Relaxed structures: In0.75Al0.25As0.3125P0.125Sb0.5625/Zn0.3125Mg0.6875Te on MgSe0.1875Te0.8125(110)

Each layer is strained to the substrate's lattice, and an alloy is one quasirandom cell.

Bulk Zn0.3125Mg0.6875Te, strained in its (110) plane (11 Mg, 16 Te and 5 Zn atoms), relaxed in r2SCAN+rVV10:
32
Lattice="8.9873 0 0 0 12.71 0 0 0 8.939" pbc="T T T"
Te 2.238 4.675 1.034
Te 6.746 4.772 1.128
Mg 0.03 6.36 1.114
Mg 4.464 6.366 1.128
Te 6.735 11.295 1.104
Zn 0.031 12.707 1.121
Zn 4.446 12.706 1.119
Te 2.239 11.188 1.194
Te 4.488 1.518 3.278
Mg 2.225 3.101 3.327
Mg 6.755 3.104 3.333
Te 0.086 8.025 3.34
Zn 2.233 9.605 3.344
Mg 6.764 9.616 3.329
Te 0 1.452 3.355
Te 4.413 8.057 3.359
Te 2.176 11.131 5.517
Mg 4.467 0.003 5.592
Te 6.733 4.731 5.585
Mg 0.029 6.327 5.564
Mg 4.465 6.359 5.591
Te 6.821 11.227 5.596
Zn 0.041 12.704 5.589
Te 2.253 4.641 5.66
Te 0.093 1.491 7.825
Zn 2.234 3.086 7.832
Mg 6.764 3.095 7.85
Te 4.493 8.003 7.827
Te 8.983 7.961 7.809
Mg 2.221 9.596 7.836
Mg 6.762 9.609 7.839
Te 4.411 1.56 7.905

A superlattice of the two layers (8 Al, 10 As, 24 In, 22 Mg, 4 P, 18 Sb, 32 Te and 10 Zn atoms), relaxed in r2SCAN:
128
Lattice="8.9873 0 0 0 12.71 0 0 0 35.1812" pbc="T T T"
P 2.218 4.646 0.934
Sb 6.745 11.173 0.915
As 2.199 11.219 1
As 6.765 4.609 1.12
In 4.448 6.017 1.106
In 0.049 0.052 1.183
In 0.038 6.056 1.188
In 4.397 12.683 1.174
In 2.133 3.281 3.125
Sb 4.454 7.939 3.149
In 2.213 9.664 3.135
As 8.896 1.774 3.21
Al 6.869 3.257 3.181
In 6.753 9.55 3.169
Sb 4.575 1.797 3.301
Sb 0.021 7.876 3.358
In 8.922 0.261 5.442
In 4.539 6.313 5.423
Sb 2.206 11.283 5.448
Sb 6.88 4.704 5.499
Sb 2.107 4.899 5.455
Sb 6.793 11.087 5.533
In 4.561 0.131 5.595
Al 8.939 6.492 5.657
P 8.911 7.924 7.596
Sb 4.576 8.012 7.642
Al 6.941 9.368 7.6
In 2.086 9.503 7.646
As 4.587 1.773 7.679
As 8.899 1.76 7.655
Al 6.762 3.121 7.716
In 2.237 3.172 7.673
In 0.002 6.226 9.626
Sb 6.788 11.083 9.635
In 4.448 0.004 9.673
In 0.027 0.113 9.749
As 6.777 4.616 9.714
P 2.207 4.777 9.686
In 4.478 6.1 9.723
As 2.191 11.227 9.696
Al 6.876 3.229 11.787
In 2.126 3.319 11.814
In 2.223 9.628 11.82
Sb 4.567 1.773 11.901
As 8.907 1.767 11.86
Sb 4.448 7.875 11.907
In 6.743 9.478 11.913
Sb 0.025 7.828 11.975
In 8.924 0.28 14.097
Sb 6.88 4.671 14.108
Sb 2.206 11.316 14.077
In 4.557 0.152 14.227
Sb 2.108 4.88 14.187
In 4.549 6.301 14.223
Sb 6.79 11.148 14.166
Al 8.922 6.49 14.31
P 8.872 8.014 16.175
In 2.113 9.427 16.157
Al 6.919 9.456 16.213
In 2.238 2.981 16.261
Al 6.77 3 16.251
As 8.885 1.62 16.402
As 4.613 1.655 16.401
Sb 4.614 8.059 16.391
Zn 4.527 0.02 18.232
Mg 8.971 6.492 18.205
Zn 8.986 0.044 18.294
Te 6.785 4.687 18.35
Te 6.792 11.152 18.317
Te 2.236 11.209 18.441
Te 2.193 4.775 18.513
Mg 4.5 6.328 18.531
Te 4.506 1.445 20.513
Te 0.005 1.393 20.633
Mg 6.768 3.041 20.611
Te 0.081 7.995 20.566
Zn 2.22 9.606 20.604
Mg 6.764 9.57 20.631
Mg 2.235 3.036 20.683
Te 4.409 8.049 20.726
Te 6.737 4.717 22.825
Mg 0.038 6.311 22.81
Te 2.179 11.102 22.802
Mg 4.455 6.32 22.911
Te 6.826 11.199 22.871
Zn 0.046 12.68 22.882
Mg 4.473 12.679 22.855
Te 2.25 4.614 22.973
Te 0.081 1.486 25.1
Zn 2.234 3.064 25.141
Mg 6.756 3.095 25.106
Te 8.984 7.921 25.072
Te 4.496 7.965 25.132
Mg 2.226 9.553 25.114
Mg 6.76 9.566 25.102
Te 4.418 1.542 25.16
Te 2.235 4.644 27.284
Te 6.744 4.738 27.35
Mg 0.028 6.326 27.33
Te 6.738 11.264 27.293
Zn 0.025 12.688 27.32
Zn 4.456 12.687 27.315
Mg 4.458 6.325 27.358
Te 2.24 11.172 27.391
Te 4.498 1.481 29.492
Te 0.078 8.013 29.547
Zn 2.228 9.595 29.548
Mg 6.758 9.601 29.523
Te 0 1.425 29.558
Mg 2.235 3.064 29.573
Mg 6.755 3.083 29.576
Te 4.414 8.051 29.554
Mg 4.444 6.317 31.735
Te 6.735 4.74 31.807
Mg 0.041 6.31 31.766
Te 2.179 11.069 31.764
Te 6.822 11.177 31.805
Zn 0.052 12.669 31.785
Mg 4.462 12.675 31.809
Te 2.244 4.639 31.863
Te 0.106 1.609 33.927
Te 4.375 1.676 34.023
Te 4.447 7.857 34.035
Mg 6.753 9.427 33.966
Mg 6.755 3.168 34.133
Te 0.037 7.833 34.095
Mg 2.222 9.588 34.149
Zn 2.216 3.275 34.19
